Relaxed crystal structures

Ag3SF (R3), relaxed in r2SCAN:
{"group": "R3", "cell": {"a": 6.124, "c": 8.911}, "sites": [["Ag", "9b", 0.0073, 0.2827, 0], ["S", "3a", 0, 0, 0.2002], ["F", "3a", 0, 0, 0.6123]]}

Ag24OS7F8 (R3), relaxed in r2SCAN:
{"group": "R3", "cell": {"a": 11.749, "c": 17.748}, "sites": [["Ag", "9b", 0.0024, 0.207, 0], ["Ag", "9b", 0.0167, 0.7062, 0.1899], ["Ag", "9b", 0.0578, 0.6745, 0.6936], ["Ag", "9b", 0.1072, 0.2228, 0.4523], ["Ag", "9b", 0.149, 0.0086, 0.157], ["Ag", "9b", 0.1684, 0.0822, 0.3245], ["Ag", "9b", 0.1878, 0.0834, 0.8485], ["Ag", "9b", 0.2016, 0.0757, 0.6827], ["O", "3a", 0, 0, 0.2425], ["S", "3a", 0, 0, 0.7584], ["S", "9b", 0.0488, 0.5311, 0.2688], ["S", "9b", 0.155, 0.3515, 0.0988], ["F", "3a", 0, 0, 0.473], ["F", "3a", 0, 0, 0.9519], ["F", "9b", 0.0254, 0.4932, 0.547], ["F", "9b", 0.0546, 0.5231, 0.956]]}

Ag3SF (R3), relaxed in r2SCAN:
{"group": "R3", "cell": {"a": 12.123, "c": 17.214}, "sites": [["Ag", "9b", 0.0033, 0.1937, 0], ["Ag", "9b", 0.0474, 0.7151, 0.2026], ["Ag", "9b", 0.062, 0.6728, 0.7006], ["Ag", "9b", 0.0951, 0.222, 0.4628], ["Ag", "9b", 0.2133, 0.0637, 0.158], ["Ag", "9b", 0.17, 0.0783, 0.3259], ["Ag", "9b", 0.1914, 0.1013, 0.851], ["Ag", "9b", 0.1911, 0.0606, 0.6876], ["S", "3a", 0, 0, 0.2222], ["S", "3a", 0, 0, 0.7646], ["S", "9b", 0.0457, 0.5285, 0.2761], ["S", "9b", 0.1446, 0.3408, 0.102], ["F", "3a", 0, 0, 0.4581], ["F", "3a", 0, 0, 0.9645], ["F", "9b", 0.064, 0.5356, 0.5516], ["F", "9b", 0.0518, 0.5314, 0.9836]]}

TlAg23S8F8 (P1), relaxed in r2SCAN:
{"group": "P1", "cell": {"a": 8.652, "b": 9.095, "c": 9.864, "alpha": 108.26, "beta": 82.76, "gamma": 99.52}, "sites": [["Tl", "1a", 0.152, 0.4652, 0.3606], ["Ag", "1a", 0.0288, 0.0649, 0.145], ["Ag", "1a", 0.3491, 0.3098, 0.0723], ["Ag", "1a", 0.2537, 0.5435, 0.9616], ["Ag", "1a", 0.0176, 0.1633, 0.7114], ["Ag", "1a", 0.3035, 0.3662, 0.6627], ["Ag", "1a", 0.1819, 1.0788, 0.4328], ["Ag", "1a", -0.0601, 0.5181, 0.1193], ["Ag", "1a", 0.2933, 0.8976, 0.1402], ["Ag", "1a", 0.1576, 0.9968, 0.8564], ["Ag", "1a", 0.1304, 0.6772, 0.6699], ["Ag", "1a", 0.3755, 0.8415, 0.3999], ["Ag", "1a", 0.6363, 0.6083, 0.3451], ["Ag", "1a", 0.5435, 0.1405, 0.3416], ["Ag", "1a", 0.774, 0.1851, 0.0725], ["Ag", "1a", 0.606, 0.3779, 0.8392], ["Ag", "1a", 0.5725, 0.0665, 0.5943], ["Ag", "1a", 0.866, 0.4265, 0.5824], ["Ag", "1a", 0.7703, 0.9418, 0.3425], ["Ag", "1a", 0.6006, 0.6789, 0.0821], ["Ag", "1a", 0.9255, 0.7531, -0.044], ["Ag", "1a", 0.5678, 0.9623, 0.862], ["Ag", "1a", 0.5195, 0.634, 0.7757], ["Ag", "1a", 0.8281, 0.8329, 0.5733], ["S", "1a", 0.0694, 0.264, 0.0251], ["S", "1a", 0.0562, 0.4557, 0.7668], ["S", "1a", 0.0094, 0.8138, 0.1949], ["S", "1a", 0.1097, 0.9002, 0.5835], ["S", "1a", 0.6262, 0.4225, 0.098], ["S", "1a", 0.5722, 0.3357, 0.578], ["S", "1a", 0.5848, 0.9505, 0.1084], ["S", "1a", 0.5431, 0.7845, 0.5751], ["F", "1a", 0.3117, 0.2279, 0.2983], ["F", "1a", 0.4098, 0.1325, 0.8211], ["F", "1a", 0.3159, 0.6346, 0.1962], ["F", "1a", 0.3025, 0.7914, 0.8782], ["F", "1a", 0.9567, 0.1867, 0.4029], ["F", "1a", 0.7535, 0.1576, 0.7935], ["F", "1a", 0.8637, 0.4981, 0.3695], ["F", "1a", 0.7948, 0.7107, 0.7715]]}

Ag24S8BrF7 (R3), relaxed in r2SCAN:
{"group": "R3", "cell": {"a": 12.613, "c": 16.638}, "sites": [["Ag", "9b", 0.0027, 0.1687, 0], ["Ag", "9b", 0.0226, 0.2833, 0.5337], ["Ag", "9b", 0.0437, 0.8597, 0.6514], ["Ag", "9b", 0.0515, 0.6732, 0.149], ["Ag", "9b", 0.0623, 0.16, 0.1814], ["Ag", "9b", 0.062, 0.1934, 0.3867], ["Ag", "9b", 0.0708, 0.8976, 0.8227], ["Ag", "9b", 0.0987, 0.7081, 0.9709], ["S", "3a", 0, 0, 0.2829], ["S", "3a", 0, 0, 0.7284], ["S", "9b", 0.0012, 0.4714, 0.7533], ["S", "9b", 0.1475, 0.7649, 0.584], ["Br", "3a", 0, 0, 0.5023], ["F", "3a", 0, 0, 0.9413], ["F", "9b", 0.148, 0.3581, 0.8678], ["F", "9b", 0.1622, 0.3519, 0.2948]]}

Ag24TeS7F8 (R3), relaxed in r2SCAN:
{"group": "R3", "cell": {"a": 12.104, "c": 17.111}, "sites": [["Ag", "9b", 0.0043, 0.1833, 0], ["Ag", "9b", 0.0062, 0.2014, 0.1813], ["Ag", "9b", 0.0087, 0.6164, 0.8943], ["Ag", "9b", 0.0465, 0.7752, 0.7195], ["Ag", "9b", 0.1038, 0.3949, 0.3186], ["Ag", "9b", 0.1562, 0.4671, 0.1597], ["Ag", "9b", 0.1628, 0.0515, 0.8204], ["Ag", "9b", 0.1807, 0.1037, 0.3327], ["Te", "3a", 0, 0, 0.6972], ["S", "3a", 0, 0, 0.2419], ["S", "9b", 0.0079, 0.5011, 0.2479], ["S", "9b", 0.0349, 0.557, 0.751], ["F", "3a", 0, 0, 0.4657], ["F", "3a", 0, 0, 0.9465], ["F", "9b", 0.0318, 0.5268, 0.5199], ["F", "9b", 0.0687, 0.5354, 0.0551]]}

Ag24SeS7F8 (R3), relaxed in r2SCAN:
{"group": "R3", "cell": {"a": 12.058, "c": 17.111}, "sites": [["Ag", "9b", 0.001, 0.1847, 0], ["Ag", "9b", 0.0211, 0.1995, 0.5074], ["Ag", "9b", 0.0396, 0.2592, 0.345], ["Ag", "9b", 0.0606, 0.1664, 0.176], ["Ag", "9b", 0.0655, 0.72, 0.4376], ["Ag", "9b", 0.0771, 0.8976, 0.6659], ["Ag", "9b", 0.1101, 0.7217, 0.9448], ["Ag", "9b", 0.1333, 0.465, 0.4841], ["Se", "3a", 0, 0, 0.2865], ["S", "3a", 0, 0, 0.7581], ["S", "9b", 0.1491, 0.7796, 0.5818], ["S", "9b", 0.1732, 0.824, 0.0843], ["F", "3a", 0, 0, 0.0485], ["F", "3a", 0, 0, 0.539], ["F", "9b", 0.1719, 0.8018, 0.8101], ["F", "9b", 0.1926, 0.7984, 0.278]]}

Ag3SF (R3), relaxed in r2SCAN:
{"group": "R3", "cell": {"a": 12.163, "c": 8.364}, "sites": [["Ag", "9b", 0.0038, 0.1935, 0.9826], ["Ag", "9b", 0.0162, 0.2166, 0.3333], ["Ag", "9b", 0.0839, 0.1697, 0.6549], ["Ag", "9b", 0.0931, 0.7376, 0.1288], ["S", "3a", 0, 0, 0.4531], ["S", "9b", 0.1576, 0.8019, 0.8314], ["F", "3a", 0, 0, 0.9109], ["F", "9b", 0.1764, 0.7971, 0.4036]]}

LiAg23S8F8 (P1), relaxed in r2SCAN:
{"group": "P1", "cell": {"a": 8.685, "b": 9.274, "c": 8.904, "alpha": 94.8, "beta": 95.12, "gamma": 93.54}, "sites": [["Li", "1a", 0.1729, 0.5594, 0.3613], ["Ag", "1a", 0.0933, 0.1575, 0.1589], ["Ag", "1a", 0.3612, 0.2391, -0.0038], ["Ag", "1a", 0.1297, 0.3917, 0.8374], ["Ag", "1a", -0.0335, 0.1337, 0.5075], ["Ag", "1a", 0.2936, 0.2058, 0.6182], ["Ag", "1a", 0.083, 0.8986, 0.3203], ["Ag", "1a", 0.0682, 0.6452, 0.034], ["Ag", "1a", 0.2831, 0.914, 0.0322], ["Ag", "1a", 0.0821, 1.0807, 0.8365], ["Ag", "1a", 0.1081, 0.6654, 0.6875], ["Ag", "1a", 0.3753, 0.8978, 0.5793], ["Ag", "1a", 0.5685, 0.558, 0.3758], ["Ag", "1a", 0.5477, 0.1838, 0.2894], ["Ag", "1a", 0.8899, 0.3974, 0.1328], ["Ag", "1a", 0.6384, 0.4164, 0.8563], ["Ag", "1a", 0.644, 0.1282, 0.6086], ["Ag", "1a", 0.8314, 0.4114, 0.5759], ["Ag", "1a", 0.608, 0.8822, 0.3474], ["Ag", "1a", 0.5352, 0.6463, 0.0786], ["Ag", "1a", 0.7328, 0.8014, -0.101], ["Ag", "1a", 0.7329, 1.115, 1.0086], ["Ag", "1a", 0.482, 0.634, 0.6922], ["Ag", "1a", 0.8467, 0.7234, 0.4858], ["S", "1a", 0.1727, 0.4078, 0.1113], ["S", "1a", 0.1074, 0.4045, 0.5671], ["S", "1a", 0.0052, 0.9041, 0.0484], ["S", "1a", 0.101, 0.914, 0.6003], ["S", "1a", 0.6108, 0.4036, 0.1276], ["S", "1a", 0.554, 0.3805, 0.5805], ["S", "1a", 0.5584, 0.9143, 0.0845], ["S", "1a", 0.6561, 0.8602, 0.6169], ["F", "1a", 0.3104, 0.1118, 0.3577], ["F", "1a", 0.4683, 0.1167, 0.813], ["F", "1a", 0.3407, 0.6778, 0.3837], ["F", "1a", 0.3199, 0.6617, 0.88], ["F", "1a", 0.8249, 0.1696, 0.2891], ["F", "1a", 0.8506, 0.2081, 0.8164], ["F", "1a", 0.9828, 0.6223, 0.3135], ["F", "1a", 0.8626, 0.6079, 0.8137]]}

NaAg23S8F8 (P1), relaxed in r2SCAN:
{"group": "P1", "cell": {"a": 8.931, "b": 8.895, "c": 9.003, "alpha": 93.93, "beta": 85.31, "gamma": 94.85}, "sites": [["Na", "1a", 0.2153, 0.7229, 0.2878], ["Ag", "1a", 0.012, 0.1588, 0.0972], ["Ag", "1a", 0.3726, 0.4145, 0.0928], ["Ag", "1a", 0.1875, 0.276, 0.8519], ["Ag", "1a", -0.0597, 0.134, 0.6649], ["Ag", "1a", 0.336, 0.4434, 0.6177], ["Ag", "1a", 0.1387, 1.3537, 0.3747], ["Ag", "1a", 0.0574, 0.6229, -0.0614], ["Ag", "1a", 0.3056, 1.0753, 0.0861], ["Ag", "1a", 0.1056, 0.9383, 0.8441], ["Ag", "1a", 0.0446, 0.6832, 0.6296], ["Ag", "1a", 0.3597, 0.7983, 0.6519], ["Ag", "1a", 0.5604, 0.443, 0.3529], ["Ag", "1a", 0.6094, 0.139, 0.1442], ["Ag", "1a", 0.8393, 0.5563, 0.209], ["Ag", "1a", 0.6796, 0.2902, 0.8056], ["Ag", "1a", 0.4138, 0.1012, 0.5502], ["Ag", "1a", 0.8285, 0.3555, 0.4764], ["Ag", "1a", 0.584, 0.8804, 0.3576], ["Ag", "1a", 0.5703, 0.6217, -0.085], ["Ag", "1a", 0.7801, 0.8522, 0.0827], ["Ag", "1a", 0.5767, 0.9481, 0.8494], ["Ag", "1a", 0.6794, 0.7313, 0.6158], ["Ag", "1a", 0.9105, 0.9375, 0.3893], ["S", "1a", 0.1053, 0.4249, 0.1142], ["S", "1a", 0.0616, 0.4059, 0.6456], ["S", "1a", 0.0536, 0.8869, 0.1074], ["S", "1a", 0.146, 0.9533, 0.5747], ["S", "1a", 0.6421, 0.4124, 0.0805], ["S", "1a", 0.6074, 0.4634, 0.6229], ["S", "1a", 0.4992, 0.8641, 0.1029], ["S", "1a", 0.6767, 1.0025, 0.5905], ["F", "1a", 0.3565, 0.2077, 0.3305], ["F", "1a", 0.4148, 0.1641, 0.8298], ["F", "1a", 0.394, 0.6581, 0.4117], ["F", "1a", 0.3206, 0.6335, 0.8404], ["F", "1a", 0.8223, 0.1667, 0.2935], ["F", "1a", 0.818, 0.1162, 0.9141], ["F", "1a", 0.975, 0.6736, 0.3789], ["F", "1a", 0.8383, 0.706, 0.8354]]}

Ag24S8ClF7 (R3), relaxed in r2SCAN:
{"group": "R3", "cell": {"a": 12.595, "c": 16.69}, "sites": [["Ag", "9b", 0.0018, 0.641, 0], ["Ag", "9b", 0.0213, 0.2046, 0.9662], ["Ag", "9b", 0.0374, 0.2802, 0.7916], ["Ag", "9b", 0.1091, 0.7681, 0.4963], ["Ag", "9b", 0.1601, 0.1093, 0.1224], ["Ag", "9b", 0.1694, 0.0453, 0.6446], ["Ag", "9b", 0.1824, 0.0646, 0.2921], ["Ag", "9b", 0.1935, 0.0885, 0.4756], ["S", "3a", 0, 0, 0.0215], ["S", "3a", 0, 0, 0.5474], ["S", "9b", 0.0089, 0.5516, 0.5424], ["S", "9b", 0.0396, 0.4728, 0.0442], ["Cl", "3a", 0, 0, 0.7706], ["F", "3a", 0, 0, 0.3532], ["F", "9b", 0.0157, 0.5106, 0.301], ["F", "9b", 0.0339, 0.5364, 0.7501]]}

KAg23S8F8 (P1), relaxed in r2SCAN:
{"group": "P1", "cell": {"a": 8.886, "b": 8.517, "c": 10.086, "alpha": 109.01, "beta": 83.82, "gamma": 97.35}, "sites": [["K", "1a", 0.1561, 0.5433, 0.3894], ["Ag", "1a", 0.1027, 0.1065, 0.1494], ["Ag", "1a", 0.3566, 0.3872, 0.0768], ["Ag", "1a", 0.0379, 0.4345, 0.8746], ["Ag", "1a", 0.0012, 0.1359, 0.4553], ["Ag", "1a", 0.2638, 0.231, 0.6248], ["Ag", "1a", 0.3045, 0.8588, 0.1382], ["Ag", "1a", -0.1243, 0.5843, 0.1822], ["Ag", "1a", 0.3676, 1.0324, -0.069], ["Ag", "1a", 0.0851, 1.1013, 0.859], ["Ag", "1a", 0.1716, 0.7505, 0.7636], ["Ag", "1a", 0.3518, 0.9236, 0.437], ["Ag", "1a", 0.5903, 0.5552, 0.3584], ["Ag", "1a", 0.511, 0.1571, 0.3044], ["Ag", "1a", 0.8111, 0.1504, 0.0763], ["Ag", "1a", 0.7173, 0.3488, 0.8365], ["Ag", "1a", 0.5898, 0.1346, 0.5754], ["Ag", "1a", 0.7903, 0.436, 0.5929], ["Ag", "1a", 0.7286, 0.8901, 0.3304], ["Ag", "1a", 0.6089, 0.6631, 0.0717], ["Ag", "1a", 0.9331, 0.8027, 0.0137], ["Ag", "1a", 0.62, 0.854, 0.7991], ["Ag", "1a", 0.483, 0.5253, 0.8064], ["Ag", "1a", 0.8667, 0.8681, 0.5754], ["S", "1a", 0.0764, 0.3512, 0.0747], ["S", "1a", 0.0511, 0.4184, 0.6344], ["S", "1a", 0.0416, 0.8647, 0.2413], ["S", "1a", 0.1357, 0.9187, 0.6203], ["S", "1a", 0.6327, 0.3943, 0.0971], ["S", "1a", 0.5201, 0.3926, 0.546], ["S", "1a", 0.567, 0.9339, 0.0604], ["S", "1a", 0.5888, 0.8392, 0.554], ["F", "1a", 0.2886, 0.2718, 0.2906], ["F", "1a", 0.4322, 0.2199, 0.8095], ["F", "1a", 0.3734, 0.6752, 0.2614], ["F", "1a", 0.2682, 0.6505, 0.9098], ["F", "1a", 0.8004, 0.1562, 0.3133], ["F", "1a", 0.8085, 0.1031, 0.8233], ["F", "1a", 0.8701, 0.5671, 0.4144], ["F", "1a", 0.8421, 0.7304, 0.8135]]}

KAg23S8F8 (P1), relaxed in r2SCAN:
{"group": "P1", "cell": {"a": 8.755, "b": 8.826, "c": 10.299, "alpha": 108.37, "beta": 78.65, "gamma": 103.14}, "sites": [["K", "1a", 0.0988, 0.4771, 0.3608], ["Ag", "1a", 0.0665, 0.0674, 0.131], ["Ag", "1a", 0.3701, 0.3072, 0.0949], ["Ag", "1a", 0.2975, 0.515, 0.9637], ["Ag", "1a", -0.0549, 0.1795, 0.6342], ["Ag", "1a", 0.2579, 0.3889, 0.6625], ["Ag", "1a", 0.1898, 1.0972, 0.4146], ["Ag", "1a", -0.0503, 0.4914, -0.0196], ["Ag", "1a", 0.2968, 0.8838, 0.1532], ["Ag", "1a", 0.1217, 1.1, 0.7983], ["Ag", "1a", 0.2254, 0.7589, 0.6988], ["Ag", "1a", 0.3641, 0.8493, 0.408], ["Ag", "1a", 0.6178, 0.5766, 0.3219], ["Ag", "1a", 0.5476, 0.1627, 0.3646], ["Ag", "1a", 0.8258, 0.1074, -0.0186], ["Ag", "1a", 0.5826, 0.3708, 0.8521], ["Ag", "1a", 0.5725, 0.0402, 0.5949], ["Ag", "1a", 0.7997, 0.4265, 0.603], ["Ag", "1a", 0.7726, 0.9276, 0.3291], ["Ag", "1a", 0.6119, 0.6853, 0.0885], ["Ag", "1a", 0.9405, 0.7885, -0.0663], ["Ag", "1a", 0.4988, 1.0162, 0.9491], ["Ag", "1a", 0.5668, 0.6243, 0.7358], ["Ag", "1a", 0.8115, 0.8219, 0.5539], ["S", "1a", 0.0982, 0.2881, 0.0298], ["S", "1a", 0.0266, 0.5118, 0.7282], ["S", "1a", 0.0076, 0.7984, 0.1628], ["S", "1a", 0.0946, 0.92, 0.5654], ["S", "1a", 0.6592, 0.4184, 0.082], ["S", "1a", 0.5141, 0.3106, 0.6123], ["S", "1a", 0.5947, 0.9726, 0.1382], ["S", "1a", 0.5206, 0.7444, 0.5456], ["F", "1a", 0.323, 0.2957, 0.3282], ["F", "1a", 0.3686, 0.0316, 0.7971], ["F", "1a", 0.3176, 0.6303, 0.2151], ["F", "1a", 0.3509, 0.7325, 0.8884], ["F", "1a", 0.9393, 0.1897, 0.3932], ["F", "1a", 0.7215, 0.1435, 0.7935], ["F", "1a", 0.8214, 0.5322, 0.4227], ["F", "1a", 0.7775, 0.8213, 0.8093]]}
